Relaxed structures: amorphous SiO2/HfO2 with an oxide layer of 75% Na and 25% Al

Each slab has the added oxide between SiO2 below and HfO2 above. Learned potentials melted, quenched and relaxed it. DFT then relaxed only its middle, for up to 12 steps.

A slab (Al2Hf24Na6O102Si24), relaxed in r2SCAN:
158
Lattice="10.5 0 0 0 10.5 0 0 0 28" pbc="T T F"
O 5.676 0.878 5.014
O 5.989 3.707 5.146
O 4.788 8.552 5.229
O 7.83 5.786 5.421
O 5.156 6.067 5.776
Si 5.198 10.013 5.833
Si 5.959 2.256 5.896
Si 6.423 5.077 5.922
O -0.001 6.681 5.868
O 2.629 6.923 5.908
Si 4.192 7.309 6.136
O 2.158 2.069 6.29
O 1.403 4.589 6.285
Si 8.938 6.659 6.276
O 8.448 8.192 6.269
O 8.978 0.225 6.504
O 7.445 2.252 6.519
O 3.774 10.405 6.502
Si 1.363 6.176 6.608
O 10.113 2.678 6.812
O 6.44 9.789 6.854
O 4.737 2.256 6.996
Si 1.163 3.161 6.972
Si 3.377 1.341 7.086
Si 8.837 1.728 7.116
Si 8.029 9.513 7.062
O 6.666 4.734 7.516
O 4.245 7.67 7.733
O 8.926 6.031 7.786
O 1.363 6.406 8.236
O 6.693 7.176 8.357
O 1.645 3.34 8.527
Si 7.486 5.762 8.47
O 2.813 1.052 8.583
O 8.643 1.626 8.724
O 8.263 9.516 8.672
Si 5.213 7.354 8.974
Na 1.858 8.443 9.038
Si 2.097 2.153 9.584
Na 0.369 4.991 9.564
Si 8.147 0.355 9.651
O 7.834 5.219 9.922
O 5.017 6.059 9.999
O 5.128 8.627 9.969
O 6.743 0.788 10.378
O 0.898 1.578 10.355
O 3.271 2.902 10.456
O 8.259 7.712 10.916
O 8.993 10.313 10.943
O 0.399 8.66 11.087
Si 8.144 6.118 11.234
O 2.945 8.7 11.311
Si 4.563 8.706 11.493
Si 9.318 8.82 11.486
O 9.664 5.719 11.616
Si 5.225 5.855 11.63
Si 6.186 0.856 11.929
Si 3.808 3.02 11.958
Na 0.421 0.6 12.081
O 6.823 5.752 12.125
O 5.09 2.042 12.153
O 4.394 4.571 12.16
O 5.317 9.954 12.206
O 4.84 7.299 12.298
Si 1.602 8.566 12.272
O 1.159 4.562 12.717
O 1.323 7.042 12.78
Si 0.232 5.854 12.863
O 7.374 1.058 13.004
O 2.609 2.565 13.012
O 10.204 2.402 13.088
O 9.238 8.688 13.084
O 1.619 9.7 13.34
Si 1.095 3.145 13.482
Al 8.807 1.705 13.949
O 9.777 5.855 14.136
O 9.599 0.274 14.628
Si 9.308 9.199 14.655
Na 2.021 0.672 15.016
O 1.098 3.172 15.082
Na 6.846 6.413 15.12
Na 6.507 0.522 15.219
O 8.03 2.579 15.232
O 7.875 8.817 15.302
O 0.015 8.28 15.413
Al 10.093 6.532 15.669
O 8.709 6.686 16.721
O 0.624 5.72 16.766
O 6.019 4.635 16.943
O 5.837 2.04 16.96
O 2.714 2.205 17.017
Hf 7.601 3.287 17.02
Hf 1.028 3.609 17.038
O 5.911 7.36 17.02
O 2.53 10.001 17.039
O 2.832 4.691 17.145
O 2.58 7.531 17.051
O 5.96 9.845 17.11
O 9.475 3.96 17.256
O 9.512 9.637 17.33
Hf 7.661 8.516 17.406
Hf 0.91 8.716 17.391
Hf 4.341 3.344 17.547
Hf 4.277 8.533 17.551
O 0.567 1.848 18.224
O 7.912 1.778 18.355
Hf 9.486 5.731 18.487
Hf 2.36 6.076 18.53
Hf 6.013 0.734 18.584
Hf 2.5 0.861 18.56
Hf 6.062 5.958 18.608
Hf 9.526 0.619 18.68
O 0.568 7.274 18.732
O 4.231 7.1 18.915
O 7.766 7.137 18.903
O 4.287 1.884 18.976
O 7.702 4.581 18.992
O 0.837 4.625 19.053
O 4.444 4.578 19.117
O 4.247 9.877 19.056
O 7.679 9.872 19.079
O 0.879 9.951 19.072
O 2.525 0.523 20.72
O 6.025 0.527 20.72
O 9.517 0.528 20.721
O 2.526 5.773 20.719
O 6.023 5.776 20.718
O 9.517 5.777 20.719
O 2.53 3.247 20.911
O 6.03 3.25 20.916
O 9.529 3.252 20.916
O 2.53 8.498 20.912
O 6.03 8.501 20.917
O 9.528 8.502 20.916
Hf 0.779 4.364 21.203
Hf 4.279 4.365 21.203
Hf 7.778 4.367 21.206
Hf 0.78 9.614 21.204
Hf 4.28 9.614 21.204
Hf 7.778 9.617 21.208
Hf 2.53 1.778 22.303
Hf 6.029 1.779 22.306
Hf 9.528 1.781 22.305
Hf 2.53 7.027 22.301
Hf 6.03 7.027 22.305
Hf 9.528 7.03 22.304
O 0.776 0.485 22.673
O 4.28 0.485 22.676
O 7.774 0.488 22.68
O 0.782 2.926 22.73
O 4.277 2.926 22.73
O 7.78 2.929 22.732
O 0.776 5.735 22.671
O 4.279 5.734 22.675
O 7.774 5.737 22.678
O 0.782 8.175 22.729
O 4.279 8.176 22.73
O 7.781 8.179 22.732

A slab (Al2Hf24Na6O102Si24), relaxed in r2SCAN:
158
Lattice="10.5 0 0 0 10.5 0 0 0 28" pbc="T T F"
O 1.223 1.496 5.346
O 0.797 4.043 5.338
O 8.543 4.627 5.314
O 10.306 6.548 5.336
O 3.434 2.932 5.63
O 5.775 4.204 5.575
O 0.224 9.252 5.674
Si 10.056 5 5.819
Si 1.808 2.898 5.954
Si 1.114 0.074 6.127
Si 7.151 4.893 6.138
O 6.842 6.506 6.17
O 2.092 7.518 6.167
Si 0.482 7.724 6.218
O 2.669 10.062 6.18
Si 4.738 3.371 6.532
O 4.549 8.046 6.476
Si 3.081 8.616 6.814
Si 5.918 7.465 7.107
O 5.706 2.26 7.303
O 10.038 4.964 7.45
O 0.391 0.531 7.495
O 1.788 3.089 7.592
O 7.397 4.171 7.585
O 6.677 8.809 7.589
O 8.363 1.619 7.68
O 4.088 4.281 7.729
O 0.072 7.45 7.794
Si 7.131 2.637 8.07
Si 9.507 0.617 8.302
O 5.611 6.534 8.4
O 2.691 8.867 8.38
O 8.942 9.605 8.407
Si 2.647 4.184 8.464
O 1.87 5.605 8.454
Si 0.286 5.98 8.475
Si 7.537 9.067 8.935
O 3.659 0.503 9.675
O 9.951 1.341 9.652
O 7.121 2.856 9.687
Na 9.418 3.56 9.691
Si 3.483 9.47 9.72
O 4.892 8.612 9.788
O 10.088 5.654 9.883
Si 5.736 7.276 9.854
O 7.356 7.734 9.876
O 7.155 10.364 9.877
O 2.609 3.632 10.002
O 0.547 7.69 10.973
Na 4.193 1.916 11.121
O 5.382 6.416 11.149
O 2.781 8.902 11.123
Si 10.302 1.162 11.221
Si 6.916 3.016 11.313
Si 0.21 6.153 11.32
Si 7.346 0.197 11.47
O 0.496 2.619 11.48
Si 1.895 3.556 11.519
O 0.722 10.39 11.53
O 5.647 3.947 11.717
O 1.383 5.125 11.742
O 8.847 0.842 11.846
O 6.429 1.543 11.791
Si 1.323 8.896 11.766
O 8.258 3.625 11.943
Na 7.969 7.654 12.213
Si 5.645 5.43 12.408
O 9.587 6.107 12.439
O 7.025 9.507 12.41
O 2.869 2.982 12.589
O 7.041 5.762 13.1
Al 8.546 4.879 13.176
O 1.078 8.507 13.32
O 4.556 5.54 13.59
O 3.866 7.997 14.137
Na 0.453 6.364 14.331
Na 7.506 10.48 14.282
Na 3.499 2.272 14.603
O 9.218 4.776 14.742
Si 3.874 6.472 14.729
Al 0.798 9.512 14.719
O 2.5 10.255 14.837
Si 3.928 9.412 14.906
O 9.696 10.156 14.866
O 5.267 10.28 14.854
O 2.454 5.819 15.048
O 4.62 6.531 16.213
O 0.907 8.832 16.381
O 0.556 3.674 16.53
O 3.933 9.028 16.542
O 7.507 1.047 16.576
O 7.358 3.739 16.558
O 4.01 3.957 16.614
O 7.481 9.077 16.584
Hf 9.182 4.918 16.72
O 0.375 6.205 16.685
O 7.522 6.256 16.729
O 0.578 0.903 16.81
O 3.953 1.097 16.791
Hf 9.202 10.316 16.813
Hf 2.075 4.908 16.863
Hf 5.831 10.306 16.948
Hf 5.84 4.963 17.039
Hf 2.284 10.32 17.163
Hf 7.51 2.41 18.147
Hf 0.539 7.606 18.116
Hf 7.602 7.674 18.126
Hf 0.471 2.409 18.171
Hf 3.989 2.521 18.215
Hf 4.071 7.649 18.163
O 9.398 8.812 18.181
O 9.234 3.552 18.285
O 2.224 3.55 18.431
O 2.397 6.267 18.414
O 5.733 8.806 18.356
O 5.759 3.571 18.509
O 2.331 8.805 18.513
O 5.816 1.039 18.598
O 9.213 1.046 18.585
O 5.682 6.271 18.615
O 9.27 6.335 18.637
O 2.27 1.084 18.715
O 0.515 2.195 20.285
O 4.021 2.191 20.28
O 7.526 2.192 20.28
O 0.525 7.447 20.294
O 4.031 7.446 20.286
O 7.525 7.444 20.289
O 0.522 4.921 20.483
O 4.025 4.918 20.471
O 7.525 4.917 20.48
O 0.52 10.166 20.486
O 4.021 10.166 20.479
O 7.525 10.164 20.482
Hf 2.271 0.783 20.769
Hf 5.773 0.78 20.763
Hf 9.271 0.784 20.77
Hf 2.276 6.037 20.77
Hf 5.775 6.035 20.768
Hf 9.273 6.036 20.776
Hf 0.521 3.448 21.87
Hf 4.023 3.448 21.862
Hf 7.522 3.444 21.867
Hf 0.522 8.7 21.88
Hf 4.024 8.697 21.873
Hf 7.523 8.696 21.876
O 2.271 2.156 22.237
O 5.774 2.152 22.232
O 9.269 2.153 22.243
O 2.281 7.405 22.244
O 5.774 7.402 22.246
O 2.276 4.596 22.292
O 5.77 4.594 22.293
O 9.271 4.595 22.3
O 9.272 7.404 22.252
O 2.272 9.848 22.3
O 5.772 9.846 22.296
O 9.271 9.847 22.304

A slab (Al2Hf24Na6O102Si24), relaxed in r2SCAN:
158
Lattice="10.5 0 0 0 10.5 0 0 0 28" pbc="T T F"
O 5.078 5.465 5.224
O 4.267 8.167 5.17
O 4.216 2.88 5.299
O 3.462 0.288 5.413
O 9.48 2.924 5.61
O 1.594 2.156 5.692
O 6.843 3.628 5.663
Si 5.203 6.975 5.849
O 1.657 8.867 5.809
Si 5.261 3.991 5.924
Si 3.259 9.254 5.92
O 10.28 0.239 6.045
Si 3.172 1.799 5.97
O 6.788 7.422 5.952
O 8.656 5.58 6.133
Si 0.085 1.847 6.242
Si 8.335 3.964 6.237
O 9.494 8.159 6.181
Si 0.212 9.227 6.533
Si 8.275 7.118 6.613
O 4.516 6.729 7.289
O 4.916 3.97 7.536
O 3.715 9.208 7.491
O 3.427 1.845 7.58
O 0.013 2.103 7.843
O 8.313 3.641 7.818
O 8.092 7.309 8.234
O 0.502 9.185 8.151
Si 3.869 7.798 8.289
Si 4.4 2.756 8.509
Si 9.313 2.744 8.711
O 2.362 7.375 8.717
O 5.733 1.923 8.904
O 8.382 1.52 9.144
Si 1.091 8.187 9.264
O 10.44 7.095 9.662
Si 8.816 7.357 9.659
O 3.479 3.183 9.76
O 4.567 7.912 9.808
Si 6.976 1.714 9.919
O 9.822 3.684 9.885
O 8.713 8.904 10.087
O 1.5 9.111 10.524
O 8.073 6.274 10.588
O 7.145 0.334 10.767
O 2.505 1.087 10.964
O 6.893 2.902 10.977
O 10.196 0.359 11.114
Si 8.682 10.172 11.061
Na 4.693 10.295 11.069
Si 2.738 2.757 11.17
Si 1.306 10.493 11.398
O 1.186 3.083 11.5
Si 10.222 3.686 11.457
Si 4.68 7.537 11.481
O 6.145 8.255 11.794
O 4.655 5.992 11.903
O 9.89 5.177 12.031
Si 8.371 5.777 12.123
O 2.11 5.442 12.213
Na 0.784 7.026 12.199
O 9.186 2.716 12.262
O 3.703 3.374 12.308
O 3.6 8.467 12.303
Si 7.566 2.998 12.482
O 8.38 9.651 12.544
O 7.431 4.624 12.731
Si 3.514 5.047 12.78
Si 7.331 8.454 12.916
O 1.697 10.152 12.908
O 8.269 7.124 12.982
O 7.003 2.104 13.631
Si 2.682 9.008 13.674
O 1.578 7.911 14.11
O 6.739 8.858 14.313
O 3.665 5.149 14.373
Na 8.718 0.603 14.458
Na 5.66 0.419 14.656
O 3.661 9.6 14.769
Na 1.36 4.795 14.898
Na 6.739 4.119 14.987
O 9.953 6.175 15.078
Al 0.113 7.801 15.12
O 9.619 9.223 15.13
O 5.931 6.165 15.2
Al 6.705 7.636 15.565
Hf 4.32 5.766 16.378
O 5.362 3.935 16.684
O 5.601 8.324 16.673
O 0.024 0.841 16.849
O 5.271 0.781 16.79
O 8.046 0.779 16.847
O 0.096 4.065 16.796
O 2.864 4.2 16.843
O 8.013 7.565 16.769
O 8.077 4.183 16.878
O 3.091 7.548 16.885
O 0.234 7.783 16.884
O 2.792 0.782 16.96
Hf 9.41 5.847 17.05
Hf 4.012 9.523 17.111
Hf 9.431 9.578 17.145
Hf 4.08 2.446 17.33
Hf 9.389 2.479 17.393
O 5.523 6.035 18.118
Hf 1.4 0.718 18.426
Hf 6.637 0.701 18.382
Hf 1.508 4.262 18.41
Hf 6.651 4.277 18.363
Hf 1.631 7.615 18.399
Hf 6.64 7.779 18.442
O 0.278 5.933 18.523
O 0.309 9.503 18.622
O 5.527 2.471 18.726
O 5.443 9.537 18.724
O 0.292 2.484 18.793
O 8.004 5.968 18.834
O 2.803 9.421 18.794
O 8.028 9.43 18.756
O 2.808 2.511 18.892
O 8.034 2.473 18.881
O 2.744 5.919 18.93
O 1.64 0.717 20.529
O 6.889 0.714 20.53
O 1.64 4.215 20.531
O 6.887 4.216 20.531
O 1.639 7.716 20.529
O 6.89 7.712 20.529
O 4.167 0.717 20.73
O 9.419 0.713 20.729
O 4.167 4.219 20.73
O 9.417 4.211 20.73
O 4.168 7.717 20.728
O 9.418 7.714 20.727
Hf 3.057 2.467 21.014
Hf 8.306 2.462 21.015
Hf 3.056 5.968 21.014
Hf 8.307 5.963 21.014
Hf 3.057 9.466 21.014
Hf 8.308 9.465 21.014
Hf 0.396 0.712 22.117
Hf 5.642 0.715 22.117
Hf 0.393 4.211 22.117
Hf 5.642 4.216 22.118
Hf 0.392 7.712 22.116
Hf 5.645 7.715 22.116
O 1.691 2.464 22.487
O 4.497 2.468 22.542
O 6.937 2.464 22.486
O 9.749 2.462 22.542
O 1.691 5.966 22.488
O 4.5 5.969 22.541
O 6.941 5.967 22.489
O 9.75 5.963 22.539
O 1.691 9.464 22.487
O 4.499 9.465 22.541
O 6.94 9.467 22.486
O 9.749 9.463 22.541

A slab (Al2Hf24Na6O102Si24), relaxed in r2SCAN:
158
Lattice="10.5 0 0 0 10.5 0 0 0 28" pbc="T T F"
O 6.141 0.869 5.185
O 4.824 8.987 5.306
O 6.362 3.542 5.411
O 5.346 5.989 5.363
O 8.602 1.873 5.472
O 3.577 0.885 5.805
Si 7.016 2.098 5.812
Si 4.957 0.007 5.913
O 0.947 1.643 5.946
O 10.083 3.88 5.934
O 1.465 5.712 6.039
O 9.335 6.486 5.996
Si 5.143 7.518 5.973
Si 9.977 2.309 6.28
Si 5.979 4.816 6.341
Si 10.425 5.354 6.491
O 6.708 7.78 6.453
Si 2.174 0.802 6.626
O 1.809 9.721 6.597
O 3.753 7.246 6.836
Si 7.979 6.825 6.871
O 7.331 5.355 7.06
Si 2.366 6.455 7.19
O 6.782 2.084 7.424
O 5.356 10.391 7.51
O 5.014 4.557 7.622
O 1.222 7.476 7.735
O 9.706 1.882 7.827
Si 1.21 9.049 7.945
O 10.347 5.186 8.106
O 2.41 1.189 8.222
O 8.545 7.534 8.191
O 10.334 9.829 8.22
Si 6.513 0.741 8.281
O 2.702 5.34 8.317
O 7.905 10.429 8.3
Si 9.359 0.531 8.661
Si 4.13 4.897 8.938
O 2.258 9.218 9.148
Si 2.464 0.275 9.662
O 6.175 1.415 9.709
Si 0.247 5.428 9.733
O 3.992 3.553 9.817
Si 8.398 7.191 9.774
Na 7.778 3.713 10.032
O 4.329 6.129 10.021
O 7.438 6.002 10.141
O 3.974 0.285 10.242
O 9.207 1.099 10.154
O 9.961 6.78 10.206
O 8.114 8.676 10.438
O 1.699 5.69 10.493
O 10.331 4.051 10.551
O 1.4 0.444 10.793
Si 5.258 0.91 10.946
Si 3.107 6.105 11.168
Na 0.546 8.804 11.209
Si 3.642 3.317 11.393
O 2.101 2.944 11.616
O 6.116 10.23 11.642
Si 8.896 1.435 11.732
Na 6.033 6.479 11.706
Si 7.516 9.397 11.772
O 4.687 2.165 11.873
Si 0.545 3.376 11.896
O 7.784 2.515 11.999
O 2.991 7.433 12.002
O 3.773 4.825 12.091
O 10.314 2.003 12.355
O 8.644 10.414 12.35
O 7.229 8.097 12.68
Na 1.641 0.538 13.072
O 0.507 4.357 13.174
Al 2.478 7.845 13.668
O 0.86 8.594 13.685
O 3.49 9.154 14.11
Si 7.303 8.075 14.336
Na 4.628 5.393 14.366
O 2.532 6.247 14.399
Na 8.086 3.879 14.585
O 8.932 8.178 14.552
O 6.565 6.681 14.705
O 6.452 9.378 14.735
Hf 1.612 4.59 14.817
Si 10.353 8.894 14.938
O 2.643 2.94 15.016
Al 4.779 9.334 15.197
O 10.332 10.465 15.337
O 4.516 0.268 16.227
O 0.298 5.002 16.212
O 0.356 8.053 16.304
O 7.899 2.547 16.497
O 4.625 5.324 16.515
O 4.757 8.119 16.499
O 7.917 5.249 16.578
Hf 2.849 1.647 16.684
O 0.816 2.278 16.731
O 7.816 0.075 16.766
O 4.598 2.662 16.838
Hf 9.547 1.188 16.879
Hf 6.158 6.486 16.936
O 7.91 7.765 16.852
Hf 9.518 6.431 17.038
Hf 6.194 1.295 17.068
O 2.423 10.26 17.618
Hf 4.292 4.181 18.139
O 2.43 4.946 18.082
Hf 0.833 3.823 18.167
Hf 7.878 3.876 18.176
Hf 0.957 8.944 18.172
Hf 4.279 9.111 18.153
Hf 7.821 9.174 18.218
O 9.831 10.219 18.218
O 5.976 10.293 18.415
O 9.648 5.03 18.494
O 6.189 5.055 18.476
O 2.668 2.461 18.551
O 9.539 2.453 18.603
O 6.066 7.774 18.646
O 6.361 2.449 18.674
O 9.741 7.689 18.656
O 2.654 7.898 18.662
O 0.899 3.655 20.294
O 4.392 3.658 20.293
O 7.9 3.655 20.291
O 0.898 8.905 20.29
O 4.393 8.907 20.289
O 7.9 8.905 20.287
O 0.902 1.128 20.484
O 4.4 1.132 20.483
O 7.902 1.13 20.485
O 0.903 6.377 20.485
O 4.4 6.381 20.484
O 7.902 6.379 20.479
Hf 2.65 2.249 20.777
Hf 6.152 2.247 20.775
Hf 9.652 2.247 20.777
Hf 2.651 7.498 20.776
Hf 6.153 7.497 20.771
Hf 9.653 7.496 20.772
Hf 0.902 4.912 21.878
Hf 4.401 4.914 21.876
Hf 7.903 4.913 21.872
Hf 0.901 10.16 21.874
Hf 4.4 10.164 21.874
Hf 7.902 10.159 21.872
O 2.65 3.622 22.249
O 6.15 3.622 22.244
O 9.652 3.619 22.247
O 2.648 8.871 22.245
O 6.151 8.871 22.239
O 9.65 8.868 22.242
O 2.652 0.813 22.303
O 6.151 0.811 22.302
O 9.652 0.81 22.304
O 2.653 6.064 22.305
O 6.154 6.063 22.299
O 9.65 6.062 22.301

A slab (Al2Hf24Na6O102Si24), relaxed in r2SCAN:
158
Lattice="10.5 0 0 0 10.5 0 0 0 28" pbc="T T F"
O 1.266 4.502 5.092
O 0.423 7.21 5.2
O 9.204 5.132 5.269
O 2.024 1.841 5.417
O 6.231 4.824 5.457
O 7.524 7.031 5.526
O 1.295 9.807 5.485
O 9.134 9.117 5.64
O 6.347 9.361 5.607
Si 0.225 5.643 5.656
O 3.734 3.728 5.801
Si 2.143 3.384 5.921
Si 7.704 5.474 5.863
Si 0.193 8.676 5.925
O 3.873 10.435 6.009
Si 7.675 8.526 6.087
Si 2.305 0.413 6.151
Si 4.957 4.532 6.485
Si 5.14 9.681 6.682
O 4.251 5.845 7.124
O 0.579 5.734 7.25
O 7.866 5.01 7.412
O 4.654 8.32 7.421
O 1.551 3.405 7.463
O 0.396 8.59 7.517
O 2.048 0.667 7.734
O 5.615 3.677 7.702
O 7.579 8.41 7.713
O 5.914 10.472 7.884
O 7.849 2.363 8.151
Si 7.139 3.821 8.231
Si 4.088 7.032 8.211
Si 1.022 4.642 8.375
O 2.556 7.418 8.561
Si 7.001 9.549 8.707
O 10.249 1.366 8.941
Si 1.189 8.236 8.865
Si 1.222 0.686 9.133
O 8.185 10.462 9.216
Si 8.666 1.485 9.291
O 10.223 4.635 9.374
O 2.211 4.881 9.5
O 4.948 6.66 9.481
O 7.066 4.414 9.734
O 0.281 7.287 9.738
O 1.298 9.641 9.652
O 6.438 8.726 10.012
O 1.919 1.52 10.319
Si 10.266 5.94 10.39
Si 5.576 7.516 10.694
O 8.244 1.965 10.784
O 8.764 6.328 10.751
Si 7.555 5.294 10.98
Si 2.265 4.904 11.161
O 6.366 6.285 11.509
O 0.817 5.622 11.602
O 4.464 8.216 11.6
Si 1.448 2.083 11.805
O 10.421 2.638 11.778
O 3.581 5.56 11.762
O 2.279 3.476 11.888
Na 4.033 0.638 12.035
O 8.153 4.258 12.05
Si 8.841 2.76 12.089
O 4.87 2.677 12.853
O 1.882 1.141 12.983
Si 4.054 8.073 13.213
Hf 4.788 4.979 13.289
O 8.562 2.408 13.613
O 2.52 8.081 13.551
Na 0.602 7.058 13.745
O 4.7 9.511 13.727
O 4.967 6.883 13.827
Si 5.437 2.281 14.304
O 6.198 0.852 14.484
Na 2.048 2.931 14.6
Na 2.326 10.092 14.626
O 6.111 3.776 14.659
O 3.644 4.722 14.788
O 7.888 5.749 14.836
Na 8.487 0.495 14.888
Si 5.681 9.843 15.003
O 7.037 8.944 15.108
Hf 8.56 3.872 15.229
O 4.314 2.303 15.521
O 9.856 7.533 15.617
O 10.386 2.927 15.721
Al 4.808 4.136 16.03
O 7.631 2.497 16.196
Hf 7.754 7.271 16.155
O 4.702 9.836 16.289
O 2.01 0.765 16.543
Na 3.949 7.18 16.727
O 5.754 5.454 16.781
O 9.179 5.217 16.971
O 9.221 0.322 17.14
O 1.909 5.878 17.073
Hf 0.34 1.711 17.253
Hf 0.145 6.872 17.294
Hf 3.617 1.614 17.448
O 6.291 8.042 17.545
O 4.208 3.64 17.692
O 5.62 1.067 17.818
O 8.852 7.8 17.938
Hf 7.54 1.648 17.951
O 1.875 2.815 18.099
O 0.802 8.493 18.354
Hf 5.314 9.485 18.372
O 9.452 2.611 18.472
Hf 2.23 4.704 18.62
O 3.575 8.587 18.55
Hf 5.693 4.918 18.702
Hf 9.4 9.541 18.725
O 7.045 3.384 18.773
Hf 8.912 4.473 18.805
Al 2.145 9.572 19.028
O 3.478 0.484 19.123
O 0.309 5.48 19.144
O 7.547 0.009 19.198
O 0.55 0.31 19.166
O 3.88 5.676 19.261
O 7.399 5.809 19.269
O 2.12 4.415 20.868
O 5.624 4.406 20.871
O 9.12 4.41 20.868
O 2.115 9.661 20.868
O 5.622 9.657 20.873
O 9.112 9.66 20.871
O 2.121 1.685 21.07
O 5.621 1.682 21.077
O 9.119 1.685 21.072
O 2.119 6.937 21.054
O 5.618 6.931 21.062
O 9.116 6.935 21.058
Hf 0.367 5.82 21.346
Hf 0.368 0.571 21.357
Hf 3.869 0.571 21.364
Hf 7.37 0.568 21.365
Hf 3.866 5.818 21.352
Hf 7.368 5.816 21.352
Hf 2.117 8.401 22.447
Hf 2.121 3.157 22.454
Hf 5.622 3.153 22.459
Hf 9.122 3.156 22.456
Hf 5.619 8.398 22.452
Hf 9.117 8.399 22.45
O 0.37 4.446 22.819
O 3.868 4.444 22.824
O 7.373 4.443 22.826
O 0.364 9.69 22.823
O 3.863 9.689 22.826
O 7.366 9.687 22.832
O 0.372 2.005 22.885
O 3.87 2.005 22.89
O 7.372 2.003 22.893
O 0.368 7.249 22.874
O 3.865 7.249 22.878
O 7.367 7.247 22.878

A slab (Al2Hf24Na6O102Si24), relaxed in r2SCAN:
158
Lattice="10.5 0 0 0 10.5 0 0 0 28" pbc="T T F"
O 4.432 2.27 5.201
O 1.666 3.479 5.318
O 6.175 0.134 5.486
O 9.395 3.806 5.545
O 7.003 2.709 5.619
Si 5.783 1.675 5.928
Si 3.135 2.977 5.934
O 8.606 9.774 5.87
O 6.801 7.912 6.143
O 7.207 5.324 6.161
O 0.163 8.031 6.193
Si 0.353 3.848 6.269
Si 7.929 3.869 6.272
Si 7.053 9.508 6.313
O 0.58 0.2 6.427
O 3.737 4.37 6.499
O 2.503 6.864 6.646
Si 10.016 9.482 6.61
O 2.725 1.775 6.94
O 0.433 5.36 6.886
Si 6.63 6.561 7.048
Si 0.928 6.899 7.099
Si 3.577 5.791 7.245
O 5.041 6.431 7.337
Si 1.262 1.297 7.429
O 0.365 2.667 7.416
O 5.627 1.62 7.563
O 8.175 3.65 7.858
O 6.676 9.743 7.886
O 9.646 9.429 8.178
O 7.392 6.573 8.493
Si 6.426 0.661 8.62
O 2.892 5.455 8.676
O 0.65 7.372 8.654
O 1.536 0.612 8.858
O 7.923 1.244 8.883
Si 8.12 2.806 9.213
Si 10.233 8.533 9.386
O 0.675 5.005 9.929
O 9.474 3.035 10.012
Si 7.897 6.728 10.025
O 5.803 0.264 10.085
O 6.826 3.215 10.092
Si 2.175 5.543 10.11
O 8.976 7.9 10.15
Si 1.349 0.31 10.439
Na 4.549 8.427 10.44
O 0.479 9.433 10.47
O 8.621 5.403 10.589
Si 9.909 4.417 10.729
O 2.357 7.032 10.823
O 6.637 7.069 10.98
O 2.823 10.4 11.018
O 0.785 1.492 11.299
O 2.944 4.833 11.368
Si 6.282 3.339 11.614
Si 5.797 0.614 11.711
O 5.212 2.126 11.823
O 5.626 4.765 11.769
Si 3.038 6.292 12.185
O 10.224 4.118 12.257
Si 6.021 6.256 12.302
O 4.532 6.927 12.335
O 4.854 9.979 12.398
O 7.197 0.615 12.529
Al 0.342 2.491 12.649
Si 3.199 10.018 12.555
O 7.442 3.189 12.752
O 2.537 8.645 12.958
O 9.512 1.613 13.386
Si 7.93 1.776 13.506
O 1.778 2.923 13.525
O 2.346 6.177 13.619
O 6.884 6.189 13.605
O 2.878 0.517 13.748
Na 8.915 5.266 13.769
Al 2.313 7.757 14.458
Si 2.386 1.844 14.564
O 7.433 1.84 15.018
Na 6.016 4.448 14.987
Na 2.335 4.555 15.107
Na 10.178 10.13 15.086
O 3.753 2.435 15.212
O 0.814 7.941 15.285
Na 4.844 10.026 15.293
O 1.055 1.487 15.437
O 3.682 8.031 15.471
O 5.857 3.306 16.911
O 9.34 3.29 16.878
O 5.896 5.997 16.94
O 9.242 6.024 16.925
O 2.809 0.536 16.952
O 5.796 0.777 17.016
O 9.322 0.753 16.999
O 2.323 6.183 17.001
O 5.975 8.547 16.975
O 9.177 8.548 16.952
Hf 7.568 2.058 17.141
O 2.231 3.306 17.081
Hf 0.396 7.278 17.11
Hf 4.268 7.274 17.191
Hf 0.475 2.149 17.274
Hf 4.109 2.146 17.25
Hf 7.58 7.377 17.449
O 0.789 8.87 18.288
Hf 5.836 4.642 18.524
Hf 9.313 4.663 18.505
Hf 2.293 4.753 18.539
O 3.981 8.798 18.489
Hf 9.343 9.946 18.495
Hf 5.851 9.971 18.529
Hf 2.418 10.081 18.575
O 7.593 3.531 18.688
O 4.079 3.593 18.728
O 0.518 3.602 18.808
O 7.593 0.822 18.902
O 0.63 0.852 18.925
O 0.536 6.129 18.934
O 7.603 8.799 18.895
O 4.124 6.088 18.955
O 7.583 6.079 19
O 4.157 0.861 19.051
O 2.35 4.953 20.648
O 5.849 4.955 20.646
O 9.359 4.954 20.648
O 2.352 10.203 20.647
O 5.853 10.207 20.647
O 9.359 10.203 20.648
O 2.351 2.231 20.843
O 5.848 2.234 20.84
O 9.348 2.231 20.845
O 2.347 7.481 20.846
O 5.847 7.482 20.843
O 9.345 7.48 20.846
Hf 0.6 1.118 21.13
Hf 4.099 1.119 21.13
Hf 7.597 1.121 21.131
Hf 0.597 6.368 21.133
Hf 4.097 6.37 21.132
Hf 7.596 6.37 21.133
Hf 2.351 3.704 22.232
Hf 5.848 3.705 22.23
Hf 9.352 3.705 22.232
Hf 2.349 8.955 22.232
Hf 5.848 8.956 22.232
Hf 9.349 8.954 22.232
O 0.601 4.999 22.607
O 4.098 5.001 22.605
O 7.599 4.999 22.602
O 0.6 10.248 22.605
O 7.6 10.25 22.602
O 4.098 10.25 22.603
O 0.6 2.558 22.654
O 4.101 2.559 22.657
O 7.596 2.56 22.656
O 0.596 7.808 22.657
O 4.099 7.81 22.658
O 7.594 7.809 22.66
